Relaxed surfaces of CaMo5O8 (P21/c)

Miller indices refer to the conventional cell with roughly a = 7.5 Å, b = 9.1 Å, c = 9.9 Å, beta = 109.8°. A slab's termination, or an adsorbate's site, needn't be the most stable one. Unless it was free, the lattice is the bulk crystal's, which may come from another functional.

A (011) slab (8 Ca, 40 Mo and 64 O atoms), relaxed in r2SCAN with the first 44 atoms held:
112
Lattice="7.5352 0 0 3.4549 13.0616 0 0 0 28.3282" pbc="T T F"
Mo 6.689 0.621 11.539
Mo 6.654 6.94 11.744
O 5.684 8.726 11.774
O 7.838 5.2 12.015
O 9.565 11.709 11.992
O 2.31 1.975 12.319
Mo 5.193 13.05 12.269
O 8.363 8.035 12.37
Mo 2.06 6.37 12.466
O 2.972 4.549 12.627
O 4.699 11.076 12.623
O 4.98 1.212 12.654
Mo 7.75 12.361 12.834
Mo 4.5 5.841 13.07
O 3.497 7.677 13.122
O 7.331 10.499 13.076
O 5.604 4.078 13.19
O 7.658 0.594 13.326
O 6.152 6.873 13.727
Ca 7.638 3.133 14.038
Ca 9.366 9.622 13.995
O 6.285 12.956 13.971
Ca 3.977 2.787 14.291
Ca 5.705 9.359 14.333
O 8.786 6.025 14.357
O 8.918 12.108 14.602
O 3.957 5.325 15.003
O 6.012 1.841 15.138
O 4.038 11.304 15.206
Mo 7.115 0.079 15.258
O 7.739 8.482 15.252
Mo 7.32 6.62 15.494
O 1.108 1.37 15.701
O 6.636 4.707 15.675
O 2.836 7.905 15.705
Mo 5.475 12.611 15.862
O 1.77 3.945 16.009
O 6.707 10.946 15.958
Mo 2.342 5.931 16.059
O 3.778 0.719 16.313
O 5.505 7.272 16.337
O 9.386 10.255 16.555
Mo 8.417 12.041 16.584
Mo 4.926 5.299 16.789
O 4.548 12.517 7.784
Ca 3.759 9.982 8.069
O 8.965 5.811 8.16
O 7.393 12.061 8.527
Ca 5.354 2.898 8.594
O 4.113 4.936 8.648
O 9.563 8.508 8.565
O 7.61 2.067 8.695
Mo 3.004 6.732 8.771
Mo 7.417 0.229 8.946
O 4.58 8.046 9.057
O 2.895 1.539 9.16
O 10.025 11.437 9.167
O 6.688 4.617 9.417
Mo 5.47 6.278 9.378
Mo 5.84 12.603 9.459
O 5.22 10.624 9.571
O 7.208 7.406 9.724
O 5.503 0.899 9.776
Mo 8.433 5.687 10.016
O 1.854 3.918 10.138
Mo 8.345 11.999 10.257
Mo 1.317 1.985 10.429
Mo 8.985 8.277 10.39
O 7.912 10.033 10.406
O 4.576 3.235 10.711
Mo 3.472 4.935 10.667
Mo 3.747 11.304 10.854
Mo 3.728 1.308 10.997
O 2.98 9.381 11.035
Mo 4.052 7.694 11.12
Mo 6.226 10.681 11.338
Mo 6.067 4.398 11.37
O 7.2 2.617 11.509
O 4.416 3.303 16.819
Mo 5.549 1.521 16.959
Mo 8.844 8.3 16.99
Mo 3.483 11.287 17.208
Mo 7.888 4.611 17.332
O 4.555 9.6 17.293
Mo 3.788 7.676 17.474
O 7.039 2.684 17.618
Mo 0.608 0.984 17.661
Mo 2.764 3.934 17.899
O 7.159 8.948 17.922
Mo 6.085 10.704 17.938
Mo 6.725 6.982 18.071
O 2.226 2.001 18.19
Mo 3.183 0.233 18.312
O 6.113 5.02 18.552
O 7.862 11.575 18.604
O 2.315 8.356 18.757
O 4.927 1.302 18.912
Mo 1.695 6.378 18.869
Mo 9.6 12.703 18.95
O 1.185 4.38 19.168
O 5.045 7.544 19.162
O 2.955 10.935 19.271
Mo 4.198 5.69 19.382
O 4.005 3.852 19.633
Mo 4.531 12.248 19.557
O 7.502 0.984 19.68
Ca 6.262 3.022 19.735
O 7.678 6.92 19.801
O 5.508 10.473 19.763
O 2.65 0.108 20.169
Ca 3.776 8.999 20.259
O 2.988 6.464 20.544

A (011) slab (8 Ca, 40 Mo and 64 O atoms), relaxed in r2SCAN with the first 38 atoms held:
112
Lattice="7.5352 0 0 3.4549 13.0616 0 0 0 27.8222" pbc="T T F"
Mo 6.654 6.94 11.491
O 5.684 8.726 11.521
Mo 5.193 13.05 12.016
O 2.31 1.975 12.066
O 8.363 8.035 12.117
Mo 2.06 6.37 12.213
O 4.98 1.212 12.401
O 2.972 4.549 12.374
O 4.699 11.076 12.37
Mo 7.75 12.361 12.581
Mo 4.5 5.841 12.817
O 7.331 10.499 12.823
O 5.604 4.078 12.937
O 3.497 7.677 12.869
O 7.658 0.594 13.073
O 6.152 6.873 13.474
Ca 9.366 9.622 13.742
O 6.285 12.956 13.718
Ca 7.638 3.133 13.785
Ca 3.977 2.787 14.038
O 8.786 6.025 14.104
Ca 5.705 9.359 14.08
O 8.918 12.108 14.349
O 3.957 5.325 14.75
O 6.012 1.841 14.885
Mo 7.115 0.079 15.005
O 7.739 8.482 14.999
O 4.038 11.304 14.953
Mo 7.32 6.62 15.241
O 1.108 1.37 15.448
O 6.636 4.707 15.422
O 2.836 7.905 15.452
Mo 5.475 12.611 15.609
O 6.707 10.946 15.705
O 1.77 3.945 15.756
Mo 2.342 5.931 15.806
O 9.386 10.255 16.302
Mo 8.417 12.041 16.331
O 4.692 12.715 7.549
O 8.947 5.85 7.906
Ca 6.892 9.571 8.205
Ca 5.352 2.886 8.347
O 9.382 8.485 8.348
O 7.394 11.885 8.256
O 4.088 4.957 8.395
O 7.564 2.068 8.461
Mo 2.994 6.789 8.5
Mo 7.458 0.202 8.66
O 4.64 8.047 8.829
O 2.917 1.539 8.911
O 10.038 11.494 8.922
Mo 5.449 6.26 9.129
O 6.695 4.613 9.165
Mo 5.853 12.617 9.229
O 5.238 10.63 9.295
O 5.492 0.886 9.537
O 7.2 7.439 9.468
Mo 8.433 5.687 9.762
O 1.846 3.926 9.883
Mo 8.378 12.011 10.021
O 7.909 10.009 10.131
Mo 1.305 1.985 10.173
Mo 9.059 8.263 10.186
Mo 3.468 4.949 10.408
O 4.574 3.247 10.459
Mo 3.769 11.284 10.549
Mo 3.726 1.314 10.754
O 2.993 9.377 10.83
Mo 4.076 7.692 10.868
Mo 6.073 4.398 11.123
Mo 6.221 10.695 11.118
Mo 6.688 0.608 11.283
O 7.197 2.611 11.26
O 7.847 5.203 11.787
O 9.572 11.706 11.756
O 3.768 0.716 16.035
O 5.499 7.274 16.066
Mo 4.927 5.311 16.539
O 4.418 3.308 16.562
Mo 5.543 1.521 16.699
Mo 8.849 8.286 16.704
O 4.543 9.604 16.992
Mo 3.459 11.288 16.954
Mo 7.889 4.606 17.069
Mo 3.767 7.697 17.273
Mo 0.613 0.97 17.414
O 7.042 2.673 17.363
Mo 2.775 3.935 17.649
Mo 6.011 10.718 17.636
O 7.161 8.972 17.691
Mo 6.693 6.97 17.801
O 2.234 1.993 17.94
Mo 3.183 0.232 18.06
O 6.124 5.033 18.286
O 7.871 11.542 18.354
O 2.297 8.351 18.527
Mo 9.217 6.363 18.593
O 4.921 1.307 18.658
Mo 9.621 12.721 18.693
O 1.163 4.381 18.911
O 5.033 7.487 18.9
O 2.895 10.934 18.993
Mo 4.158 5.717 19.162
Mo 4.542 12.191 19.322
O 7.528 0.962 19.427
O 4.052 3.852 19.361
Ca 6.263 3.033 19.475
O 5.688 10.496 19.474
O 7.677 7.095 19.566
Ca 8.178 9.41 19.618
O 2.668 0.069 19.916
O 2.843 6.266 20.273

A (001) slab (8 Ca, 40 Mo and 64 O atoms), relaxed in r2SCAN with the first 70 atoms held:
112
Lattice="7.5352 0 0 0 9.0907 0 0 0 35.5055" pbc="T T F"
O 6.012 9.011 12.199
O 4.425 2.136 12.294
O 6.11 4.529 12.303
Mo 4.295 5.588 12.421
Mo 2.773 3.326 12.578
O 2.83 6.819 12.785
O 1.108 9.088 12.93
O 1.244 4.542 13.197
O 7.058 2.273 13.341
Mo 7.115 7.871 13.548
Mo 5.593 1.043 13.705
O 5.464 6.681 13.833
O 3.778 9.075 13.823
O 3.876 4.466 13.927
O 2.23 2.297 14.293
Mo 2.02 7.937 14.349
Mo 0.614 1.116 14.593
O 0.583 6.556 14.831
O 4.908 2.245 15.205
Ca 5.911 4.516 15.196
Mo 4.962 8.058 15.26
Mo 3.199 1.032 15.556
Ca 2.25 4.575 15.62
O 3.252 6.846 15.611
O 0.043 2.535 15.985
Mo 0.011 7.974 16.223
Mo 6.14 1.154 16.467
O 5.931 6.794 16.523
O 4.284 4.625 16.889
O 4.383 0.016 16.993
O 2.697 2.409 16.983
Mo 2.568 8.048 17.11
Mo 1.045 1.22 17.268
O 1.102 6.817 17.475
O 6.916 4.548 17.619
O 7.052 0.003 17.886
O 5.331 2.272 18.031
Mo 5.388 5.765 18.238
Mo 3.866 3.503 18.395
O 2.05 4.561 18.513
O 3.736 6.955 18.522
O 2.149 0.079 18.617
O 0.502 2.248 18.982
Mo 0.293 5.699 19.038
Mo 6.422 3.429 19.283
O 6.391 7.08 19.521
Ca 4.183 0.03 19.885
O 3.181 2.301 19.894
Mo 3.234 5.578 19.95
Mo 1.471 3.513 20.245
O 1.525 6.79 20.301
Ca 0.522 9.061 20.31
O 5.85 2.01 20.674
Mo 5.819 5.662 20.912
Mo 4.413 3.391 21.157
O 4.204 6.842 21.213
O 2.557 9.011 21.578
O 0.97 2.136 21.673
O 2.655 4.529 21.682
Mo 0.84 5.588 21.8
Mo 6.853 3.326 21.957
O 6.91 6.819 22.164
O 5.189 9.088 22.309
O 5.325 4.542 22.576
O 3.603 2.273 22.72
Mo 3.66 7.871 22.927
Mo 2.138 1.043 23.084
O 2.009 6.681 23.212
O 0.323 9.075 23.202
O 0.421 4.466 23.306
O 0.207 4.714 7.621
O 2.825 4.592 8.302
O 1.094 2.216 8.704
Mo 1.256 5.807 8.931
Mo 7.379 3.55 8.979
O 5.48 4.604 9.165
O 7.278 7.034 9.26
O 3.904 2.161 9.707
Mo 3.71 5.675 9.708
Mo 2.367 3.342 9.864
O 2.36 7.177 10.141
O 6.582 2.299 10.495
Ca 0.169 0.014 10.602
Mo 6.673 5.618 10.587
Mo 4.902 3.503 10.86
O 4.964 6.833 10.889
Ca 3.776 0.067 11.28
O 1.752 1.969 11.326
Mo 1.748 5.664 11.526
Mo 0.305 3.393 11.759
O 0.145 6.845 11.871
O 6.288 2.3 23.635
Mo 6.128 7.938 23.747
Mo 4.685 1.118 23.98
Ca 2.657 4.613 24.226
O 4.681 6.514 24.179
O 1.47 2.288 24.617
Mo 1.531 8.048 24.645
Mo 7.295 1.073 24.919
Ca 6.264 4.559 24.903
O 7.386 6.844 25.01
O 4.073 2.632 25.364
Mo 4.066 7.887 25.642
Mo 2.723 1.129 25.798
O 2.529 6.706 25.798
O 6.69 2.488 26.245
O 0.954 0.059 26.341
Mo 6.589 8.095 26.526
Mo 5.177 1.262 26.575
O 5.339 6.761 26.802
O 3.608 0.047 27.204
O 6.227 0.169 27.884

A (010) slab (8 Ca, 40 Mo and 64 O atoms), relaxed in r2SCAN:
112
Lattice="7.5352 0 0 3.4549 9.3789 0 0 0 33.7261" pbc="T T F"
O 4.08 0.764 7.703
O 1.322 1.655 7.716
O 8.012 7.225 7.729
O 5.304 8.253 7.791
O 10.18 8.996 7.753
Mo 2.791 1.88 8.786
Mo 6.833 8.573 8.79
Mo 0.807 0.14 8.943
Mo 5.718 0.918 8.897
Mo 9.335 7.607 8.864
O 4.609 2.421 9.671
O 2.015 3.3 9.933
O 7.25 1.717 10.017
O 6.427 6.834 9.975
O 3.713 7.762 9.978
O 9.108 6.116 10.09
Ca 7.503 4.464 10.378
Ca 3.636 5.138 10.501
Mo 4.096 0.804 11.026
Mo 1.526 1.701 11.077
Mo 5.509 8.302 11.09
Mo 10.14 9.24 11.051
Mo 7.978 7.51 11.185
O 5.233 4.09 12.022
O 0.866 0.213 12.241
O 3.036 2.077 12.236
O 7.919 3.109 12.217
O 4.666 6.715 12.25
O 5.696 1.152 12.259
O 7.421 5.823 12.299
O 2.516 4.889 12.387
O 9.607 7.798 12.404
O 6.964 8.809 12.447
Mo 6.232 2.819 13.372
Mo 3.776 3.615 13.443
Mo 5.777 5.496 13.465
Mo 8.377 4.549 13.599
Mo 3.222 6.409 13.57
O 7.323 1.468 14.504
Ca 1.821 0.219 14.554
O 4.701 2.204 14.579
O 2.03 3.094 14.568
O 8.957 6.293 14.623
O 6.279 7.161 14.573
Ca 9.155 9.177 14.641
O 3.665 7.919 14.653
Mo 7.75 2.98 15.64
Mo 2.601 4.834 15.63
Mo 5.195 3.88 15.698
Mo 7.2 5.752 15.745
Mo 4.757 6.552 15.805
O 4.029 0.576 16.606
O 1.378 1.568 16.726
O 8.423 4.479 16.843
O 5.303 8.256 16.841
O 6.272 2.616 16.858
O 3.575 3.566 16.885
O 7.999 7.305 16.868
O 10.151 9.168 16.883
O 3.106 6.258 17
O 5.756 5.266 17.12
Mo 3.03 1.862 17.921
Mo 5.472 1.063 17.981
Mo 6.922 8.569 18.028
Mo 0.873 0.144 18.096
Mo 9.478 7.669 18.087
O 7.23 1.603 19.104
O 1.938 3.23 19.074
Ca 7.428 4.488 19.085
O 6.428 6.893 19.147
O 4.551 2.472 19.154
Ca 3.549 4.909 19.172
O 9.05 6.158 19.222
O 3.757 7.784 19.158
Mo 10.105 9.239 20.127
Mo 1.495 1.719 20.156
Mo 4.05 0.806 20.261
Mo 5.503 8.304 20.283
Mo 7.959 7.508 20.354
O 0.789 0.199 21.34
O 7.879 3.108 21.322
O 5.236 4.119 21.279
O 5.693 1.134 21.427
O 2.939 2.025 21.476
O 2.593 4.902 21.485
O 7.423 5.841 21.467
O 4.763 6.767 21.49
O 9.646 7.798 21.509
O 6.96 8.78 21.704
Mo 6.25 2.82 22.541
Mo 3.781 3.612 22.636
Mo 3.253 6.39 22.649
Mo 8.412 4.551 22.675
Mo 5.824 5.494 22.7
Ca 1.908 0.449 23.225
Ca 9.231 9.154 23.348
O 7.381 1.427 23.636
O 1.985 3.073 23.748
O 8.977 6.406 23.709
O 4.7 2.145 23.751
O 3.742 7.989 23.793
O 6.336 7.11 24.055
Mo 2.534 4.829 24.784
Mo 7.446 5.608 24.829
Mo 7.608 2.917 24.862
Mo 5.106 3.884 24.937
Mo 4.519 6.57 24.94
O 3.577 3.563 25.935
O 6.284 2.535 25.997
O 8.453 4.307 25.973
O 5.808 5.453 26.023
O 3.049 6.344 26.011

A (012) slab (12 Ca, 60 Mo and 96 O atoms), relaxed in r2SCAN:
168
Lattice="7.5352 0 0 3.4549 20.4579 0 0 0 27.7631" pbc="T T F"
O 5.195 15.594 7.186
O 4.754 9.161 7.64
O 7.568 8.304 7.726
O 7.541 11.356 7.938
O 6.148 0.981 7.951
O 4.282 6.354 8.038
O 9.381 18.363 8.081
Mo 8.597 20.008 8.143
Mo 5.655 7.638 8.286
Mo 9.257 16.098 8.426
Ca 5.451 4.128 8.521
O 9.349 14.068 8.456
Mo 3.155 12.853 8.635
O 2.837 10.983 8.744
Mo 5.048 14.767 8.657
O 6.777 5.954 8.807
Mo 8.72 9.644 8.761
O 1.184 0.559 8.934
O 7.653 3.307 8.867
Mo 6.422 12.38 8.875
O 7.568 16.65 8.994
Mo 8.43 7.235 9.206
O 2.922 2.91 9.499
Mo 4.103 9.452 9.457
O 3.38 15.973 9.476
O 1.934 5.597 9.627
Mo 7.611 14.696 9.574
O 7.485 20.405 9.623
Mo 7.417 1.647 9.677
Ca 3.526 18.568 9.811
Mo 3.558 6.819 9.885
O 5.704 10.699 9.91
O 4.625 12.936 9.856
O 5.522 2.543 10.297
O 4.611 5.131 10.427
Mo 6.658 9.06 10.431
O 5.893 15.366 10.424
Mo 2.353 1.174 10.478
Mo 1.347 3.787 10.527
O 7.319 12.854 10.483
O 8.387 10.211 10.64
Ca 6.933 18.113 10.597
O 10.06 20.428 10.624
Mo 6.113 6.426 10.734
O 9.396 17.603 11.008
O 7.881 7.439 11.135
Mo 2.104 8.639 11.204
O 5.233 19.763 11.167
Mo 3.759 3.366 11.299
O 7.226 4.726 11.349
Mo 4.936 0.874 11.446
O 3.531 10.079 11.387
O 8.859 14.794 11.359
Mo 2.978 15.967 11.635
Ca 9.325 12.246 11.701
O 4.554 17.319 11.664
O 3.026 6.949 11.894
Mo 6.702 2.877 12.042
Mo 4.531 8.323 11.953
Ca 5.658 12.04 12.084
Mo 0.327 0.399 12.192
O 3.965 14.187 12.184
O 7.902 19.492 12.2
O 2.316 4.401 12.285
O 6.176 9.498 12.326
Mo 5.42 15.601 12.375
O 7.217 16.849 12.46
O 5.642 6.67 12.593
Mo 1.739 2.54 12.918
O 4.995 3.801 12.918
Mo 9.06 17.866 12.899
Mo 6.234 20.448 12.899
O 6.676 14.072 12.985
O 6.104 1.177 13.14
O 10.538 19.139 13.121
O 8.808 8.849 13.181
O 7.735 11.467 13.173
Mo 8.408 15.307 13.268
Mo 4.283 2.074 13.723
Mo 4.085 17.514 13.686
O 7.654 3.461 13.762
Ca 7.619 6.062 13.805
O 2.837 11.052 13.805
O 9.366 13.597 13.812
O 1.244 0.806 13.958
Ca 3.997 5.796 13.959
O 3.961 8.397 14.002
Mo 7.332 9.784 14.04
O 5.704 18.72 13.951
Mo 3.45 14.802 14.077
Mo 6.663 17.009 14.495
O 3.881 0.391 14.59
O 2.808 3.009 14.582
O 5.511 10.681 14.623
O 4.533 13.178 14.642
O 6.62 8.058 14.845
Mo 2.341 9.319 14.845
O 8.395 18.244 14.778
Mo 8.837 11.868 14.864
Mo 6.011 14.45 14.864
O 5.973 5.188 15.17
O 7.854 15.467 15.303
O 5.439 2.361 15.437
Mo 9.65 16.715 15.388
O 1.764 7.458 15.478
Mo 3.753 11.459 15.571
O 7.168 12.824 15.563
O 3.57 18.129 15.579
Mo 4.913 8.981 15.721
Ca 9.413 20.277 15.679
Mo 7.084 3.536 15.81
O 1.055 4.91 15.869
O 2.981 14.997 16.099
Mo 4.557 16.349 16.128
Ca 5.745 20.07 16.062
Mo 6.68 10.984 16.317
O 0.549 1.779 16.376
O 4.389 7.133 16.414
O 6.211 17.522 16.404
Mo 7.856 8.493 16.465
Mo 1.976 3.219 16.559
O 3.734 4.419 16.628
O 2.302 12.553 16.596
O 5.674 14.713 16.756
Mo 5.503 5.433 17.029
O 3.228 1.647 17.123
O 5.01 11.889 17.139
Mo 2.733 8.071 17.236
Ca 8.138 14.203 17.166
Mo 4.957 2.798 17.332
O 7.004 6.727 17.336
Mo 9.262 10.684 17.285
O 9.177 16.95 17.339
O 7.751 19.463 17.28
O 6.093 9.315 17.466
O 5.911 1.16 17.853
Mo 8.057 5.039 17.878
O 10.445 19.38 17.908
Ca 4.009 13.749 17.953
O 2.146 6.261 18.136
Mo 4.198 10.211 18.086
O 7.585 11.912 18.14
Mo 7.46 17.62 18.189
Mo 7.512 2.406 18.306
O 8.693 8.948 18.264
O 4.156 16.343 18.287
Mo 3.185 4.623 18.557
O 2.896 11.299 18.829
O 7.503 15.666 18.769
O 3.962 8.551 18.896
Mo 8.648 19.936 18.888
O 1.243 0.875 19.019
Mo 2.896 2.214 19.002
O 4.839 5.904 18.956
Mo 10.022 17.55 19.106
Mo 4.381 19.463 19.128
Ca 6.164 7.73 19.242
Mo 5.813 16.219 19.337
O 5.721 18.248 19.307
Mo 5.961 4.22 19.477
Mo 6.473 12.308 19.62
O 7.334 5.504 19.725
O 5.689 13.953 19.682
O 4.075 0.502 19.825
O 5.467 10.878 19.812
O 4.048 3.554 20.037
O 6.862 2.698 20.123
O 9.876 16.722 20.577
